Relaxed structures from a DFT study of an O vacancy in amorphous In-Zn oxide (In:Zn = 1:5)

They can include metastable forms and reference structures, such as a clean host or a free molecule. Learned potentials proposed many of the starting structures, and made any amorphous part.

A periodic cell (In12O77Zn60, charge +2), relaxed in r2SCAN:
149
Lattice="12.2446 0 0 0 12.2446 0 0 0 12.2446" pbc="T T T"
O 9.373 11.067 0.081
Zn 3.177 6.011 0.394
Zn 7.601 10.19 0.51
In 9.438 6.196 0.599
O 5.903 10.982 0.563
Zn 7.669 3.226 0.746
In 5.879 0.919 0.793
O 1.163 6.449 0.776
O 3.826 7.896 0.83
Zn 11.842 1.665 0.854
O 5.609 3.089 0.951
O 0.696 0.072 1.133
O 1.084 2.968 1.106
Zn 3.965 10.862 1.235
O 3.865 0.631 1.362
Zn 11.593 8.969 1.396
Zn 0.499 4.74 1.641
In 5.629 6.746 1.645
O 1.236 9.682 1.608
O 10.174 1.249 1.695
Zn 2.174 1.446 1.68
Zn 2.068 7.968 1.744
O 10.726 4.879 1.853
O 10.416 7.571 1.907
O 7.799 6.419 1.989
O 3.997 5.338 2.115
In 9.642 11.577 2.273
O 8.071 10.066 2.417
Zn 10.166 3.069 2.528
Zn 8.58 8.181 2.524
O 8.216 3.21 2.583
Zn 4.993 3.681 2.76
O 6.254 0.601 2.94
O 11.051 10.155 2.901
O 4.451 10.576 3.082
Zn 6.448 10.864 3.12
In 0.724 11.198 3.086
Zn 11.279 6.241 3.237
Zn 8.047 5.011 3.333
O 2.171 0.48 3.492
O 5.627 7.715 3.504
O 0.868 5.182 3.553
Zn 2.748 5.716 3.62
O 2.512 7.684 3.595
Zn 7.656 1.697 3.75
In 4.237 0.485 3.78
Zn 4.044 8.857 3.847
O 6.209 4.681 4.016
O 8.971 0.196 4.083
O 4.16 2.579 4.135
O 11.013 3.008 4.255
Zn 10.447 9.05 4.447
O 11.942 0.115 4.538
O 8.788 8.042 4.461
O 11.554 7.405 4.776
Zn 1.123 8.175 4.807
Zn 6.943 8.516 4.785
Zn 10.437 1.224 4.854
Zn 0.398 3.893 4.906
Zn 5.452 6.226 4.851
O 1.13 10.099 4.984
O 6.849 10.404 5.024
Zn 1.381 0.924 5.186
O 8.869 5.027 5.155
O 3.691 5.482 5.396
O 7.879 2.374 5.538
Zn 8.557 11.232 5.536
Zn 7.075 4.092 5.67
O 3.975 11.835 5.801
O 1.615 2.702 5.916
Zn 10.007 3.644 5.884
Zn 8.653 6.751 5.942
O 4.075 8.878 5.854
In 3.635 3.386 6.002
O 10.175 10.194 6.027
Zn 2.669 10.324 6.111
Zn 5.347 10.398 6.15
Zn 11.917 11.064 6.079
O 6.671 7.12 6.166
Zn 3.409 7.089 6.517
O 1.473 7.465 6.646
O 11.719 4.516 6.671
O 10.497 1.899 6.786
In 11.75 6.557 6.761
Zn 7.003 1.427 6.932
O 0.786 0.099 7.057
O 5.147 2.07 7.078
Zn 0.145 2.031 7.221
O 8.047 12.024 7.241
O 6.746 4.585 7.531
O 9.815 7.193 7.45
Zn 4.465 0.293 7.592
Zn 9.986 9.129 7.648
Zn 6.301 6.506 7.959
Zn 9.41 0.973 8.089
O 2.648 9.931 8.112
O 5.577 10.723 8.094
O 3.471 4.054 8.152
O 4.346 7.06 8.292
O 11.817 9.574 8.276
Zn 5.367 3.483 8.438
Zn 8.311 3.911 8.454
Zn 4.423 9.114 8.547
Zn 7.464 10.661 8.466
In 1.26 8.386 8.56
Zn 1.795 11.662 8.565
O 7.846 2.07 8.699
Zn 11.959 4.511 8.845
O 3.179 0.699 8.921
O 0.098 6.527 8.871
O 0.602 2.713 8.985
Zn 2.59 2.567 9.085
O 9.921 4.547 9.158
O 8.905 9.679 9.202
Zn 9.432 6.485 9.294
Zn 11.325 11.046 9.263
Zn 3.5 5.7 9.367
O 7.441 6.558 9.547
O 10.251 0.259 9.652
Zn 11.93 1.364 10.045
O 0.677 11.864 10.197
Zn 6.836 1.765 10.292
O 5.893 3.558 10.286
O 2.002 7.886 10.444
O 5.203 9.066 10.376
O 5.413 0.521 10.813
Zn 3.422 0.491 10.909
Zn 6.94 5.098 10.866
Zn 6.612 7.793 10.903
Zn 5.421 10.876 10.867
Zn 10.315 3.898 11.022
O 12.175 4.689 10.999
O 10.284 7.048 11.028
O 2.881 2.338 11.096
O 3.109 4.959 11.068
In 0.225 6.813 11.084
In 9.745 9.223 11.097
Zn 3.506 8.707 11.348
O 10.876 2.121 11.459
Zn 1.484 3.645 11.468
Zn 4.436 3.491 11.635
Zn 9.49 0.694 11.665
O 11.784 9.269 11.669
O 3.149 10.775 11.666
O 8.599 4.533 11.838
O 5.805 6.279 11.897
O 7.727 1.497 12.031
In 1.028 10.795 11.976
O 8.047 8.448 12.054

A periodic cell (In12O77Zn60, charge +2), relaxed in HSE06:
149
Lattice="12.2446 0 0 0 12.2446 0 0 0 12.2446" pbc="T T T"
O 9.345 11.083 0.099
Zn 3.182 6.018 0.388
Zn 7.59 10.206 0.533
In 9.454 6.184 0.614
O 5.894 11.001 0.573
Zn 7.664 3.225 0.748
In 5.872 0.926 0.8
Zn 11.845 1.651 0.846
O 1.161 6.436 0.762
O 3.815 7.893 0.827
O 5.605 3.086 0.945
O 0.704 0.067 1.142
O 1.083 2.967 1.103
Zn 3.966 10.892 1.251
O 3.87 0.653 1.385
Zn 11.556 9.006 1.372
Zn 0.497 4.734 1.65
In 5.626 6.744 1.645
O 1.21 9.679 1.6
O 10.188 1.248 1.707
Zn 2.163 1.44 1.701
Zn 2.053 7.97 1.731
O 10.728 4.886 1.859
O 10.419 7.575 1.899
O 7.801 6.421 1.974
O 4.005 5.344 2.114
In 9.634 11.585 2.273
O 8.069 10.07 2.427
Zn 10.163 3.07 2.536
Zn 8.582 8.181 2.516
O 8.219 3.214 2.579
Zn 4.991 3.682 2.761
O 6.247 0.609 2.946
O 11.038 10.171 2.897
O 4.454 10.579 3.092
Zn 6.449 10.875 3.137
In 0.715 11.191 3.089
Zn 11.289 6.255 3.24
Zn 8.04 5.014 3.328
O 2.174 0.454 3.494
O 5.632 7.707 3.491
O 0.871 5.182 3.553
Zn 2.751 5.726 3.619
O 2.503 7.688 3.583
Zn 7.665 1.698 3.748
In 4.235 0.485 3.775
Zn 4.048 8.847 3.837
O 6.212 4.674 4.021
O 8.975 0.196 4.079
O 4.152 2.573 4.134
O 11.026 2.999 4.252
O 8.794 8.04 4.449
Zn 10.45 9.05 4.449
O 11.953 0.104 4.541
Zn 5.456 6.221 4.843
O 11.56 7.406 4.789
Zn 1.131 8.17 4.818
Zn 6.95 8.501 4.784
Zn 10.452 1.214 4.852
Zn 0.406 3.888 4.904
O 1.136 10.093 4.975
O 6.852 10.386 5.03
O 8.883 5.033 5.146
Zn 1.399 0.899 5.193
O 3.695 5.476 5.397
O 7.895 2.38 5.534
Zn 8.561 11.226 5.529
Zn 7.105 4.1 5.668
O 4.077 8.867 5.845
O 3.972 11.832 5.791
O 1.625 2.694 5.903
Zn 10.026 3.642 5.865
Zn 8.672 6.756 5.935
In 3.635 3.378 5.99
O 10.177 10.191 6.027
Zn 2.674 10.311 6.11
Zn 5.34 10.398 6.137
Zn 11.928 11.052 6.081
O 6.684 7.105 6.161
Zn 3.405 7.085 6.524
O 11.725 4.531 6.663
O 1.47 7.466 6.665
O 10.501 1.894 6.787
In 11.758 6.56 6.768
Zn 7.024 1.435 6.926
O 0.805 0.093 7.048
O 5.155 2.056 7.058
Zn 0.15 2.013 7.209
O 8.054 12.024 7.231
O 6.761 4.579 7.53
O 9.834 7.195 7.452
Zn 4.462 0.289 7.579
Zn 10.008 9.133 7.657
Zn 6.311 6.497 7.954
Zn 9.416 0.959 8.091
O 3.485 4.021 8.132
O 2.644 9.916 8.109
O 5.586 10.706 8.079
O 4.347 7.045 8.295
O 11.835 9.596 8.266
Zn 5.387 3.463 8.415
Zn 7.476 10.658 8.444
Zn 8.308 3.89 8.473
Zn 4.423 9.115 8.545
In 1.248 8.393 8.568
Zn 1.794 11.651 8.566
O 7.844 2.055 8.709
Zn 11.948 4.502 8.831
O 3.181 0.687 8.911
O 0.112 6.523 8.871
O 0.592 2.703 8.972
Zn 2.575 2.549 9.07
O 9.914 4.551 9.165
O 8.914 9.679 9.206
Zn 3.526 5.644 9.335
Zn 9.434 6.488 9.306
Zn 11.344 11.021 9.335
O 7.44 6.566 9.552
O 10.254 0.246 9.654
Zn 11.917 1.359 10.037
O 0.696 11.873 10.208
Zn 6.826 1.771 10.307
O 5.901 3.573 10.271
O 5.173 9.071 10.38
O 1.916 7.969 10.483
O 5.404 0.525 10.827
Zn 3.419 0.505 10.895
Zn 6.942 5.115 10.88
Zn 6.589 7.799 10.902
Zn 5.381 10.876 10.901
Zn 10.316 3.893 11.024
O 12.177 4.679 10.987
O 2.882 2.349 11.076
O 3.112 4.97 11.059
In 0.225 6.779 11.072
O 10.298 7.061 11.054
In 9.704 9.231 11.109
Zn 3.479 8.72 11.355
O 10.875 2.113 11.459
Zn 1.492 3.65 11.478
Zn 4.442 3.49 11.616
Zn 9.481 0.696 11.67
O 11.716 9.38 11.663
O 3.139 10.793 11.683
O 8.605 4.542 11.848
O 5.801 6.286 11.909
O 7.716 1.497 12.04
O 8.016 8.475 12.045
In 1.027 10.805 11.984

A periodic cell (In12O77Zn60, charge +2), relaxed in r2SCAN:
149
Lattice="12.2446 0 0 0 12.2446 0 0 0 12.2446" pbc="T T T"
Zn 3.658 6.018 0.121
O 9.282 11.109 0.1
O 5.732 11.36 0.18
Zn 7.391 10.446 0.396
Zn 7.676 3.21 0.646
In 9.449 6.12 0.58
O 3.804 7.872 0.749
Zn 11.821 1.684 0.85
O 5.602 3.176 0.924
O 0.574 6.797 0.914
In 5.862 1.072 0.987
O 0.666 0.09 1.232
O 1.018 3.042 1.165
O 9.98 8.063 1.179
Zn 3.944 11.039 1.195
O 3.841 0.783 1.463
O 10.121 1.207 1.629
Zn 0.38 4.892 1.636
In 5.706 6.814 1.614
Zn 2.092 7.861 1.642
Zn 11.713 8.589 1.611
O 1.143 9.599 1.583
Zn 2.106 1.507 1.83
O 10.617 4.947 1.949
O 7.782 6.395 1.92
O 4.041 5.388 2.068
In 9.633 11.502 2.243
O 7.9 10.175 2.283
Zn 8.434 8.292 2.358
Zn 10.138 3 2.499
O 8.189 3.177 2.503
Zn 4.958 3.732 2.743
O 11.039 10.058 2.9
O 6.255 0.657 3.046
O 4.45 10.624 3.01
In 0.705 11.116 3.134
Zn 6.419 10.909 3.218
Zn 8.061 4.988 3.286
Zn 2.712 5.7 3.545
O 2.506 7.668 3.518
O 5.636 7.766 3.452
O 2.181 0.419 3.574
O 0.846 5.101 3.571
Zn 11.029 5.763 3.739
Zn 7.757 1.71 3.768
Zn 4.019 8.887 3.775
In 4.24 0.485 3.904
O 6.25 4.666 4.007
O 8.988 0.174 4.069
O 4.151 2.601 4.114
O 11.054 2.906 4.186
O 8.776 8.029 4.259
Zn 10.427 9.01 4.453
O 11.948 12.204 4.628
Zn 5.41 6.248 4.74
O 11.56 7.374 4.739
O 9.366 5.183 4.777
Zn 1.137 8.135 4.776
Zn 6.969 8.506 4.797
Zn 10.503 1.122 4.866
Zn 0.434 3.777 4.909
O 1.23 10.054 5.011
O 6.875 10.385 5.014
Zn 1.373 0.809 5.267
O 3.688 5.461 5.322
O 8.046 2.56 5.523
Zn 8.587 11.179 5.536
Zn 6.825 4.012 5.692
Zn 9.973 3.556 5.793
Zn 8.722 6.718 5.771
O 4.084 8.824 5.754
O 1.634 2.637 5.929
In 3.614 3.384 5.982
O 6.76 6.971 6.013
O 10.157 10.12 6.019
O 4.188 11.797 5.974
Zn 2.782 10.314 6.133
Zn 11.987 10.904 6.242
Zn 5.459 10.267 6.29
Zn 3.391 7.076 6.446
O 11.696 4.494 6.612
O 1.466 7.437 6.631
In 11.739 6.546 6.748
O 10.547 1.843 6.761
Zn 7.196 1.456 6.911
O 5.309 2.149 6.95
O 0.863 0.097 7.078
O 8.123 12.019 7.212
Zn 0.164 1.993 7.254
O 9.775 7.191 7.373
O 6.798 4.617 7.508
Zn 9.979 9.129 7.682
Zn 4.71 0.41 7.754
Zn 6.343 6.611 7.858
O 6.177 9.549 7.887
Zn 9.531 0.881 8.111
O 3.49 3.954 8.119
O 11.924 9.73 8.07
O 2.739 9.892 8.127
O 4.326 6.919 8.213
Zn 5.422 3.493 8.397
Zn 8.391 3.936 8.374
In 1.239 8.418 8.53
Zn 4.469 8.927 8.519
O 8.027 2.11 8.644
Zn 7.537 10.723 8.585
Zn 1.819 11.609 8.561
Zn 11.965 4.51 8.798
O 0.078 6.522 8.834
O 3.256 0.663 8.967
O 0.606 2.734 9.002
Zn 2.583 2.505 9.081
O 9.959 4.608 9.116
Zn 9.355 6.532 9.23
Zn 3.451 5.605 9.271
O 9.141 9.763 9.333
O 6.084 12.179 9.308
O 7.353 6.556 9.533
Zn 11.121 10.713 9.567
O 10.346 0.201 9.691
Zn 11.932 1.318 10.034
Zn 6.892 1.573 10.114
O 5.898 3.405 10.255
O 0.923 12.045 10.323
O 1.898 7.885 10.446
O 4.97 9.094 10.411
Zn 5.372 10.951 10.55
Zn 6.887 5.053 10.79
Zn 6.402 7.81 10.782
Zn 2.833 0.38 10.929
Zn 10.316 3.898 10.94
O 3.058 4.902 11
In 0.118 6.841 11.027
O 10.182 7.007 10.953
O 2.844 2.29 11.121
O 12.163 4.718 11.058
O 11.669 9.533 11.148
O 10.861 2.139 11.444
Zn 3.311 8.834 11.355
In 9.592 9.092 11.4
Zn 1.455 3.642 11.519
Zn 4.419 3.376 11.569
Zn 9.471 0.702 11.66
O 8.57 4.513 11.76
O 5.685 6.202 11.847
O 2.982 10.82 11.767
O 7.588 1.45 11.941
O 7.617 8.656 11.979
In 0.825 10.787 12.056

A periodic cell (In12O77Zn60, charge +2), relaxed in HSE06:
149
Lattice="12.2446 0 0 0 12.2446 0 0 0 12.2446" pbc="T T T"
Zn 3.667 6.023 0.119
O 9.282 11.122 0.112
O 5.737 11.375 0.183
Zn 7.399 10.46 0.402
Zn 7.671 3.209 0.642
In 9.447 6.132 0.583
O 3.787 7.867 0.749
Zn 11.829 1.673 0.849
O 5.599 3.163 0.922
O 0.569 6.798 0.902
In 5.865 1.071 1.001
O 0.677 0.086 1.234
O 1.018 3.045 1.169
O 9.969 8.066 1.167
Zn 3.952 11.058 1.196
O 3.85 0.794 1.468
O 10.139 1.207 1.649
Zn 0.366 4.895 1.647
In 5.698 6.794 1.628
Zn 2.075 7.869 1.644
Zn 11.701 8.613 1.572
O 1.137 9.611 1.583
Zn 2.106 1.5 1.838
O 10.605 4.963 1.949
O 7.776 6.406 1.909
O 4.048 5.385 2.074
In 9.634 11.507 2.24
O 7.902 10.185 2.284
Zn 8.438 8.303 2.353
Zn 10.132 3.007 2.502
O 8.188 3.177 2.499
Zn 4.961 3.726 2.751
O 11.036 10.068 2.889
O 4.455 10.625 3.013
O 6.248 0.658 3.05
In 0.703 11.114 3.133
Zn 6.423 10.911 3.227
Zn 8.061 4.991 3.271
O 5.636 7.756 3.445
O 2.498 7.667 3.516
O 2.192 0.399 3.572
O 0.845 5.102 3.574
Zn 2.714 5.705 3.555
Zn 7.763 1.706 3.764
Zn 11.023 5.762 3.752
Zn 4.021 8.88 3.769
In 4.24 0.478 3.903
O 6.257 4.667 4.007
O 8.993 0.17 4.063
O 4.154 2.587 4.124
O 11.061 2.91 4.18
O 8.785 8.032 4.251
Zn 10.436 9.013 4.45
O 11.961 12.206 4.615
Zn 5.415 6.243 4.741
Zn 10.515 1.12 4.85
O 9.354 5.182 4.778
O 11.559 7.37 4.757
Zn 1.138 8.132 4.785
Zn 6.975 8.487 4.788
Zn 0.44 3.776 4.91
O 1.229 10.052 5.002
O 6.881 10.364 5.013
Zn 1.385 0.801 5.26
O 3.695 5.45 5.329
O 8.052 2.557 5.519
Zn 8.587 11.176 5.533
Zn 6.873 4.034 5.686
O 4.08 8.811 5.747
Zn 9.989 3.551 5.779
Zn 8.743 6.733 5.771
O 1.646 2.633 5.918
In 3.619 3.372 5.978
O 6.773 6.958 6.012
O 10.165 10.122 6.016
O 4.187 11.789 5.967
Zn 2.783 10.299 6.133
Zn 11.992 10.907 6.231
Zn 5.456 10.255 6.273
Zn 3.383 7.069 6.453
O 11.7 4.508 6.605
O 1.461 7.439 6.647
O 10.553 1.838 6.751
In 11.747 6.546 6.756
Zn 7.197 1.465 6.906
O 5.301 2.134 6.95
O 0.871 0.091 7.067
Zn 0.169 1.981 7.243
O 8.115 12.02 7.203
O 9.794 7.195 7.378
O 6.807 4.613 7.508
Zn 10 9.135 7.686
Zn 4.696 0.404 7.757
Zn 6.343 6.602 7.858
O 6.158 9.56 7.887
Zn 9.524 0.882 8.096
O 3.497 3.931 8.107
O 11.93 9.739 8.092
O 2.726 9.88 8.124
O 4.324 6.906 8.215
Zn 5.434 3.48 8.384
Zn 8.382 3.925 8.4
In 1.228 8.421 8.535
Zn 4.462 8.919 8.519
O 8.018 2.104 8.644
Zn 7.529 10.725 8.573
Zn 1.806 11.599 8.561
Zn 11.956 4.505 8.793
O 0.089 6.518 8.833
O 3.241 0.651 8.965
O 0.596 2.726 8.99
Zn 2.57 2.494 9.076
O 9.952 4.606 9.126
Zn 9.361 6.532 9.239
Zn 3.455 5.569 9.252
O 9.145 9.767 9.331
O 6.072 12.172 9.319
O 7.353 6.555 9.536
Zn 11.111 10.722 9.587
O 10.339 0.214 9.68
Zn 11.922 1.319 10.034
Zn 6.887 1.564 10.115
O 5.905 3.414 10.247
O 0.914 12.043 10.328
O 4.955 9.089 10.41
O 1.849 7.925 10.458
Zn 5.361 10.943 10.564
Zn 6.886 5.065 10.803
Zn 6.4 7.816 10.788
Zn 2.812 0.385 10.919
Zn 10.322 3.901 10.952
O 3.069 4.907 11
In 0.12 6.82 11.025
O 10.198 7.014 10.962
O 2.846 2.294 11.111
O 12.172 4.714 11.053
O 11.641 9.582 11.193
Zn 3.299 8.838 11.359
In 9.586 9.1 11.396
O 10.861 2.136 11.452
Zn 1.468 3.647 11.535
Zn 4.426 3.371 11.556
Zn 9.468 0.705 11.661
O 8.575 4.527 11.775
O 2.978 10.828 11.771
O 7.577 1.449 11.946
O 5.692 6.214 11.867
O 7.622 8.687 11.951
In 0.832 10.797 12.06

A periodic cell (In12O77Zn60, charge +2), relaxed in r2SCAN:
149
Lattice="12.2446 0 0 0 12.2446 0 0 0 12.2446" pbc="T T T"
Zn 3.754 5.956 0.017
O 9.25 11.167 0.15
O 5.838 11.199 0.3
Zn 7.441 10.28 0.44
In 9.587 6.15 0.591
Zn 7.711 3.246 0.705
Zn 11.982 1.558 0.843
O 3.931 7.908 0.764
In 5.911 1.003 0.872
O 5.67 3.163 0.939
O 0.625 6.885 0.989
O 0.948 0.034 1.084
O 1.09 3.038 1.216
Zn 4.049 10.925 1.216
O 10.063 8.102 1.269
O 3.793 0.785 1.457
O 1.233 9.59 1.526
Zn 0.329 4.92 1.579
In 5.747 6.832 1.622
Zn 2.213 7.862 1.596
Zn 11.828 8.562 1.65
O 7.837 6.359 1.923
Zn 2.128 1.642 2.027
O 4.063 5.415 2.012
O 10.608 4.986 2.08
In 9.664 11.452 2.22
O 10.766 1.058 2.271
O 7.98 10.091 2.349
Zn 10.28 3.036 2.534
O 8.336 3.078 2.528
Zn 8.467 8.195 2.454
Zn 4.964 3.747 2.692
O 6.295 0.628 2.978
O 11.187 10.185 3.005
O 4.473 10.63 3.029
In 0.886 11.122 2.961
Zn 6.465 10.885 3.201
Zn 8.085 4.928 3.277
O 0.864 5.148 3.522
Zn 2.723 5.75 3.485
O 2.541 7.731 3.506
O 5.747 7.784 3.475
O 2.051 0.483 3.694
In 4.241 0.519 3.74
Zn 7.806 1.616 3.76
Zn 4.113 8.861 3.756
Zn 11.039 5.803 3.86
O 4.05 2.63 4.017
O 6.264 4.618 3.998
O 9.133 0.137 4.112
O 11.059 2.867 4.31
Zn 10.93 0.942 4.372
O 8.833 7.994 4.357
Zn 10.462 9.009 4.444
Zn 5.52 6.253 4.743
Zn 1.147 8.193 4.717
O 9.335 5.118 4.803
O 11.605 7.412 4.814
Zn 0.422 3.842 4.854
Zn 7.048 8.55 4.942
O 1.153 10.183 4.953
O 6.894 10.444 5.034
O 3.724 5.574 5.276
O 7.878 2.421 5.54
Zn 1.868 0.791 5.621
Zn 8.591 11.264 5.593
Zn 9.717 3.378 5.662
Zn 6.688 3.914 5.723
O 4.12 8.9 5.716
O 4.092 11.836 5.726
O 12.13 0.373 5.818
O 1.6 2.738 5.857
In 3.526 3.526 5.894
Zn 8.804 6.645 5.864
O 10.113 10.105 6.027
O 6.834 6.963 6.053
Zn 2.753 10.27 6.065
Zn 5.422 10.384 6.27
Zn 11.97 10.756 6.278
O 11.772 4.657 6.493
Zn 3.444 7.177 6.457
O 1.535 7.692 6.612
O 5.197 2.348 6.895
In 12.007 6.604 6.9
Zn 7.01 1.418 6.995
Zn 0.044 1.882 7.064
O 10.331 2.364 7.208
O 8.03 12.001 7.326
Zn 4.352 0.664 7.411
O 6.717 4.658 7.498
O 9.967 7.092 7.467
O 2.366 0.926 7.646
Zn 10.052 9.02 7.636
O 6.261 9.39 7.702
Zn 6.255 6.692 7.892
O 11.941 9.805 8.026
O 2.755 9.956 8.04
O 3.303 4.101 8.063
Zn 9.37 0.999 8.167
Zn 11.237 3.916 8.201
O 4.226 7.022 8.264
Zn 5.202 3.754 8.405
Zn 7.677 10.375 8.389
Zn 8.163 3.91 8.52
Zn 4.535 9.123 8.537
O 7.743 2.048 8.749
In 1.314 8.619 8.653
Zn 2.304 2.576 8.837
O 0.346 2.649 8.88
O 0.755 6.571 8.932
O 4.599 11.722 8.878
Zn 2.559 11.688 8.959
Zn 2.843 5.778 9.066
O 9.783 4.557 9.267
Zn 9.39 6.542 9.338
O 9.215 9.676 9.3
O 7.402 6.624 9.513
Zn 11.005 10.759 9.466
O 10.358 0.277 9.629
Zn 12.046 1.233 10.104
O 5.869 3.712 10.202
Zn 6.68 1.809 10.298
O 5.119 9.205 10.386
O 1.323 12.242 10.375
Zn 5.099 11.263 10.671
O 2.751 2.587 10.847
Zn 6.458 7.882 10.755
O 1.691 8.581 10.751
Zn 6.965 5.177 10.856
Zn 10.367 3.825 11.05
O 2.438 5.523 10.989
O 10.399 7.053 10.958
O 5.031 1.122 11.127
In 0.431 6.698 11.084
O 11.547 9.93 11.123
Zn 9.434 0.623 11.44
Zn 3.522 8.835 11.357
Zn 2.981 0.727 11.548
Zn 4.539 3.105 11.508
In 9.711 9.074 11.458
O 10.886 2.007 11.564
Zn 1.429 3.769 11.559
O 12.001 4.736 11.629
O 8.614 4.563 11.831
O 3.207 10.883 11.758
O 5.696 6.261 11.85
In 1.073 10.645 11.859
O 7.745 1.514 11.96
O 7.773 8.531 11.984

A periodic cell (In12O77Zn60, charge +2), relaxed in HSE06:
149
Lattice="12.2446 0 0 0 12.2446 0 0 0 12.2446" pbc="T T T"
Zn 3.75 5.971 0.023
O 9.274 11.17 0.162
O 5.835 11.197 0.27
Zn 7.458 10.31 0.434
In 9.602 6.162 0.584
Zn 7.716 3.258 0.736
O 3.909 7.871 0.782
In 5.931 1 0.91
Zn 11.965 1.587 0.86
O 5.687 3.171 0.97
O 0.631 6.888 0.973
O 0.883 0.026 1.15
O 1.128 3.008 1.165
O 10.066 8.107 1.244
Zn 4.042 11.026 1.231
O 1.236 9.602 1.54
O 3.908 0.785 1.643
Zn 0.336 4.907 1.553
Zn 2.199 7.867 1.627
Zn 11.835 8.574 1.591
In 5.731 6.788 1.65
Zn 2.163 1.526 1.864
O 7.839 6.384 1.891
O 4.068 5.395 2.028
O 10.61 5.004 2.068
O 10.71 1.091 2.244
In 9.67 11.454 2.219
O 7.986 10.098 2.338
Zn 8.476 8.211 2.421
Zn 10.261 3.06 2.532
O 8.33 3.113 2.562
Zn 4.995 3.741 2.725
O 6.342 0.614 3.001
O 11.185 10.196 3.006
O 4.495 10.62 3.046
In 0.885 11.101 2.993
Zn 6.477 10.884 3.209
Zn 8.114 4.978 3.26
O 0.87 5.139 3.496
Zn 2.732 5.739 3.497
O 2.552 7.722 3.528
O 5.757 7.77 3.471
O 2.069 0.454 3.662
Zn 4.128 8.857 3.749
In 4.266 0.529 3.777
Zn 7.826 1.619 3.772
Zn 11.051 5.789 3.859
O 6.296 4.691 3.991
O 9.141 0.127 4.098
O 4.196 2.624 4.123
Zn 10.913 0.966 4.332
O 11.072 2.89 4.288
O 8.846 7.977 4.327
Zn 10.469 9 4.435
Zn 1.14 8.178 4.719
Zn 0.447 3.837 4.843
O 9.324 5.128 4.825
Zn 5.532 6.281 4.781
O 11.605 7.4 4.819
Zn 7.064 8.527 4.887
O 1.162 10.163 4.96
O 6.932 10.41 5.035
O 3.747 5.561 5.281
Zn 1.811 0.835 5.523
O 7.888 2.42 5.56
Zn 8.621 11.261 5.587
Zn 9.752 3.376 5.656
Zn 6.8 3.968 5.668
O 4.178 8.877 5.723
O 12.098 0.377 5.759
O 1.649 2.773 5.841
O 4.072 11.841 5.769
In 3.581 3.517 5.914
Zn 8.831 6.679 5.872
O 10.137 10.085 6.027
Zn 2.786 10.23 6.032
O 6.85 7.008 6.115
Zn 5.443 10.434 6.224
Zn 11.975 10.77 6.26
Zn 3.434 7.161 6.433
O 11.761 4.657 6.466
O 1.533 7.662 6.611
In 12.011 6.582 6.887
Zn 6.979 1.427 7.006
O 5.134 2.208 7.024
Zn 0.071 1.833 7.08
O 10.364 2.353 7.198
O 8.073 12.04 7.29
Zn 4.159 0.595 7.504
O 6.698 4.59 7.479
O 10.003 7.112 7.476
O 2.128 0.879 7.573
Zn 10.121 9.038 7.655
Zn 6.247 6.531 7.909
O 6.088 9.876 7.905
O 3.328 4.097 8.033
O 2.766 9.892 8.004
O 12.002 9.86 8.051
Zn 9.38 1.014 8.159
Zn 11.222 3.917 8.173
O 4.246 6.975 8.236
Zn 5.21 3.643 8.434
Zn 7.75 10.464 8.426
Zn 8.152 3.882 8.54
Zn 4.519 8.979 8.526
In 1.312 8.573 8.638
O 7.746 2.03 8.77
Zn 2.254 2.62 8.753
Zn 2.18 11.567 8.786
O 0.323 2.686 8.891
O 0.754 6.534 8.91
Zn 2.841 5.745 9.065
O 4.092 12.027 9.246
O 9.772 4.556 9.255
Zn 9.392 6.538 9.339
O 9.259 9.689 9.291
O 7.395 6.61 9.515
Zn 11.061 10.779 9.527
O 10.333 0.274 9.638
Zn 11.989 1.281 10.1
O 5.9 3.726 10.213
O 1.182 12.202 10.331
Zn 6.748 1.84 10.367
O 5.046 9.128 10.392
O 2.791 2.6 10.725
O 1.673 8.512 10.706
Zn 5.053 11.104 10.676
Zn 6.447 7.869 10.786
Zn 3.166 0.662 10.869
Zn 6.973 5.188 10.893
O 2.46 5.496 10.985
O 10.407 7.053 10.955
Zn 10.378 3.854 11.05
In 0.453 6.678 11.075
O 5.117 1.181 11.203
O 11.571 9.928 11.187
Zn 3.449 8.842 11.414
In 9.729 9.076 11.45
Zn 9.449 0.631 11.467
Zn 4.563 3.09 11.527
Zn 1.461 3.733 11.534
O 10.877 2.033 11.571
O 12.029 4.735 11.626
O 3.166 10.875 11.79
O 8.628 4.574 11.851
O 5.703 6.268 11.88
O 7.79 8.584 11.926
In 1.063 10.735 11.913
O 7.781 1.52 12.026
